Relaxed structures: Fm-3m PaN(111) on Pmn21 Cu2ZnSiS4(010)

4 cells of PaN(111) on 1 of Cu2ZnSiS4(010), with [1-21] along [001]; the film is strained by +4.3% and +0.9% in the plane and −4.0% along its normal. The learned potential PET-MAD placed the film on the substrate, for up to three pairs of terminations. DFT then relaxed up to 6 Å on each side of the interface, with the rest of the substrate held and the rest of the film rigid, and the same atoms of each slab alone.

The interface (12 Cu, 20 N, 20 Pa, 24 S, 6 Si and 6 Zn atoms), relaxed in r2SCAN+rVV10:
88
Lattice="6.0986 0 0 0 7.283 0 0 0 44.8" pbc="T T F"
S 0.712 1.728 6.749
S 0.714 5.562 6.747
Cu 2.787 1.819 7.438
Cu 2.786 5.462 7.441
Si 0.075 0.003 7.833
S 4.014 0 7.768
Zn 0.134 3.647 7.971
S 3.852 3.641 8.11
S 0.755 0.004 9.883
Zn 3.095 0.002 9.928
Si 3.098 3.643 10.11
S 0.959 3.643 10.152
Cu 6.093 1.79 11.067
S 3.828 1.901 11.129
S 3.828 5.387 11.128
Cu 6.092 5.499 11.065
S 0.771 1.729 13.227
S 0.771 5.554 13.227
Cu 3.031 1.84 13.271
Cu 3.031 5.443 13.271
S 4.003 0 14.21
Si 0.045 0 14.274
Zn 0.037 3.642 14.393
S 3.802 3.642 14.441
S 0.752 0 16.287
Zn 3.087 0 16.336
S 0.954 3.642 16.519
Si 3.094 3.642 16.455
Cu 6.08 1.802 17.458
S 3.82 1.912 17.501
S 3.82 5.37 17.501
Cu 6.08 5.481 17.458
S 0.796 1.749 19.625
Cu 3.003 5.516 19.634
S 0.754 5.574 19.612
Cu 3.073 1.899 19.655
S 4.011 0.017 20.608
Si 0.05 0.021 20.675
Zn 0.009 3.651 20.772
S 3.807 3.749 20.809
Zn 3.061 0.649 22.623
S 0.785 0 22.701
Si 3.011 2.985 22.671
S 0.97 3.723 22.883
Cu 0.869 1.808 24.209
Cu 0.922 5.563 24.24
S 4.015 3.769 24.459
S 4.04 7.238 24.585
Pa 3.044 1.859 26.306
Pa 0.042 3.673 26.276
Pa 0.027 0.041 26.352
Pa 3.015 5.495 26.351
N 2.057 0.052 27.649
N 5.096 1.89 27.619
N 2.017 3.666 27.645
N 5.099 5.468 27.618
Pa 4.097 0.041 29.044
Pa 1.04 1.862 29.049
Pa 4.088 3.679 29.04
Pa 1.037 5.499 29.056
N 0.042 0.04 30.434
N 3.095 1.856 30.422
N 0.033 3.68 30.419
N 3.097 5.506 30.426
Pa 2.096 0.039 31.807
Pa 5.145 1.86 31.807
Pa 2.096 3.681 31.807
Pa 5.145 5.501 31.807
N 4.123 0.038 33.171
N 1.074 1.858 33.171
N 4.123 3.679 33.171
N 1.074 5.5 33.171
Pa 0.072 0.033 34.575
Pa 3.121 1.854 34.575
Pa 0.072 3.675 34.575
Pa 3.121 5.495 34.575
N 2.115 0.034 35.852
N 5.164 1.855 35.852
N 2.115 3.675 35.852
N 5.164 5.496 35.852
Pa 4.125 0.028 37.471
Pa 1.075 1.848 37.471
Pa 4.125 3.669 37.471
Pa 1.075 5.49 37.471
N 0.064 0.031 38.284
N 3.113 1.852 38.284
N 0.064 3.672 38.284
N 3.113 5.493 38.284

The strained slab of Fm-3m PaN(111) alone (20 N and 20 Pa atoms), relaxed in r2SCAN+rVV10:
40
Lattice="6.0986 0 0 0 7.283 0 0 0 25.6" pbc="T T F"
Pa 0.235 0.531 6.789
Pa 3.284 2.352 6.789
Pa 0.234 4.172 6.789
Pa 3.284 5.992 6.789
N 2.254 0.53 8.056
N 5.303 2.35 8.056
N 2.253 4.172 8.056
N 5.303 5.994 8.056
Pa 4.301 0.53 9.486
Pa 1.252 2.351 9.485
Pa 4.302 4.172 9.484
Pa 1.252 5.993 9.486
N 0.251 0.53 10.869
N 3.3 2.352 10.869
N 0.251 4.172 10.869
N 3.3 5.992 10.869
Pa 2.303 0.53 12.25
Pa 5.353 2.351 12.25
Pa 2.303 4.172 12.25
Pa 5.353 5.993 12.25
N 4.33 0.529 13.614
N 1.281 2.35 13.614
N 4.33 4.17 13.614
N 1.281 5.991 13.614
Pa 0.279 0.524 15.018
Pa 3.329 2.345 15.018
Pa 0.279 4.166 15.018
Pa 3.329 5.987 15.018
N 2.322 0.525 16.295
N 5.372 2.346 16.295
N 2.322 4.167 16.295
N 5.372 5.987 16.295
Pa 4.332 0.519 17.914
Pa 1.283 2.34 17.914
Pa 4.332 4.16 17.914
Pa 1.283 5.981 17.914
N 0.271 0.522 18.727
N 3.32 2.343 18.727
N 0.271 4.164 18.727
N 3.32 5.985 18.727

The interface (12 Cu, 20 N, 20 Pa, 24 S, 6 Si and 6 Zn atoms), relaxed in r2SCAN+rVV10:
88
Lattice="6.0986 0 0 0 7.283 0 0 0 44.8" pbc="T T F"
S 0.712 1.728 6.867
S 0.714 5.562 6.865
Cu 2.787 1.819 7.556
Cu 2.786 5.462 7.559
S 4.014 0 7.886
Si 0.075 0.003 7.95
Zn 0.134 3.647 8.089
S 3.852 3.641 8.228
S 0.755 0.004 10
Zn 3.095 0.002 10.046
Si 3.098 3.643 10.228
S 0.959 3.643 10.27
Cu 6.093 1.79 11.185
S 3.828 1.901 11.247
S 3.828 5.387 11.246
Cu 6.092 5.499 11.183
S 0.771 1.729 13.345
S 0.771 5.554 13.345
Cu 3.031 1.84 13.389
Cu 3.031 5.443 13.389
S 4.003 0 14.328
Si 0.045 0 14.391
Zn 0.037 3.642 14.51
S 3.802 3.642 14.559
S 0.752 0 16.405
Zn 3.087 0 16.454
S 0.954 3.642 16.637
Si 3.094 3.642 16.573
Cu 6.08 1.802 17.576
S 3.82 1.912 17.619
S 3.82 5.37 17.619
Cu 6.08 5.481 17.576
S 0.748 1.729 19.755
Cu 3.001 1.835 19.754
Cu 3.001 5.445 19.754
S 0.748 5.55 19.755
S 3.983 7.282 20.66
Si 0.019 7.281 20.807
Zn 0.008 3.64 20.93
S 3.772 3.64 20.89
S 0.731 7.281 22.844
Zn 3.051 7.281 22.765
Si 3.091 3.639 22.911
S 0.947 3.639 23.06
S 3.828 1.887 23.862
S 3.828 5.392 23.863
Cu 0.021 1.798 24.104
Cu 0.021 5.482 24.104
N 0.099 1.807 26.067
N 0.099 5.47 26.067
N 3.066 7.28 26.212
N 3.053 3.639 26.283
Pa 4.083 1.811 26.859
Pa 4.083 5.466 26.86
Pa 1.017 3.639 26.975
Pa 1.031 7.28 26.979
N 5.104 7.28 28.348
N 2.06 1.806 28.363
N 5.12 3.638 28.354
N 2.06 5.471 28.364
Pa 0.013 1.819 29.804
Pa 3.072 3.64 29.794
Pa 0.013 5.461 29.804
Pa 3.071 7.281 29.799
N 4.068 1.819 31.184
N 1.019 3.639 31.184
N 4.068 5.46 31.184
N 1.019 7.281 31.184
Pa 2.03 1.82 32.556
Pa 5.079 3.641 32.556
Pa 2.03 5.461 32.556
Pa 5.079 7.282 32.556
N 6.074 1.82 33.886
N 3.025 3.64 33.886
N 6.074 5.461 33.886
N 3.025 7.282 33.886
Pa 0.992 0.002 35.319
Pa 4.042 1.822 35.319
Pa 0.992 3.643 35.319
Pa 4.042 5.464 35.319
N 5.035 0.003 36.76
N 1.985 1.823 36.76
N 5.035 3.644 36.76
N 1.985 5.465 36.76
Pa 3.006 0.009 37.938
Pa 6.055 1.83 37.938
Pa 3.006 3.65 37.938
Pa 6.055 5.471 37.938

The strained slab of Fm-3m PaN(111) alone (20 N and 20 Pa atoms), relaxed in r2SCAN+rVV10:
40
Lattice="6.0986 0 0 0 7.283 0 0 0 25.6" pbc="T T F"
N 0.016 1.811 6.936
N 3.065 3.632 6.936
N 0.016 5.453 6.936
N 3.065 7.274 6.936
Pa 4.059 1.811 7.712
Pa 1.01 3.632 7.712
Pa 4.06 5.453 7.712
Pa 1.01 7.274 7.712
N 2.042 1.812 9.139
N 5.091 3.632 9.139
N 2.042 5.453 9.139
N 5.091 7.274 9.139
Pa 0 1.812 10.602
Pa 3.049 3.632 10.602
Pa 0 5.453 10.602
Pa 3.049 7.274 10.602
N 4.049 1.811 11.979
N 1 3.632 11.979
N 4.049 5.453 11.979
N 1 7.274 11.979
Pa 2.01 1.813 13.351
Pa 5.06 3.634 13.351
Pa 2.01 5.454 13.351
Pa 5.06 7.275 13.351
N 6.055 1.813 14.681
N 3.005 3.633 14.681
N 6.055 5.454 14.681
N 3.005 7.275 14.681
Pa 4.022 1.815 16.114
Pa 0.973 3.636 16.114
Pa 4.022 5.457 16.114
Pa 0.973 7.277 16.114
N 1.966 1.817 17.555
N 5.016 3.637 17.555
N 1.966 5.458 17.555
N 5.016 7.279 17.555
Pa 2.986 0.002 18.733
Pa 6.036 1.823 18.733
Pa 2.986 3.643 18.733
Pa 6.036 5.464 18.733
